Relaxed point defects in BaIrAs2 (Cmcm)

Each is one defect in a periodic cell, named by the atoms that it adds and removes. Nearby atoms may have rearranged, and its site needn't be the most stable one. Unless it was free, the lattice is the bulk crystal's, which may come from another functional.

One Ba vacancy (As24Ba11Ir12), relaxed in r2SCAN:
47
Lattice="-6.9827 8.6436 0 13.9654 0 0 -9.3103 0 -9.1336" pbc="T T T"
Ba -4.631 1.771 -7.996
Ba -0.024 1.771 -7.988
As -6.979 4.266 -7.997
As -2.328 4.324 -7.992
As 2.324 4.266 -7.987
Ir -9.31 5.281 -7.992
Ir -4.662 5.349 -7.996
Ir 0.007 5.349 -7.988
As -9.31 7.689 -7.992
As -13.858 7.819 -7.994
As -4.762 7.819 -7.99
As 2.424 0.838 -5.805
As 6.863 0.856 -5.825
As -2.319 0.816 -5.66
Ir -6.975 3.259 -5.719
Ir -2.332 3.292 -5.7
Ir 2.322 3.254 -5.711
As 4.654 4.232 -5.725
As -4.65 4.301 -5.712
As -0.005 4.295 -5.695
Ba -6.988 6.833 -5.702
Ba 2.326 6.824 -5.703
Ba -2.322 6.882 -5.749
Ba -4.655 1.762 -3.425
Ba 0.01 1.756 -3.412
Ba 4.645 1.756 -3.439
As -6.978 4.312 -3.437
As -2.333 4.312 -3.413
As 2.328 4.301 -3.425
Ir -4.655 5.343 -3.425
Ir -0.007 5.326 -3.405
Ir 4.662 5.326 -3.446
As -9.331 7.778 -3.441
As -4.655 7.787 -3.425
As 0.021 7.778 -3.409
As 6.974 0.816 -1.19
Ir 6.987 3.292 -1.15
As 4.66 4.295 -1.156
Ir -2.335 3.259 -1.131
Ir 2.333 3.254 -1.139
As 0.001 4.232 -1.126
As 9.306 4.301 -1.138
Ba -2.322 6.833 -1.148
Ba 2.329 6.824 -1.147
Ba 6.977 6.882 -1.101
As 2.231 0.838 -1.046
As 11.758 0.856 -1.025
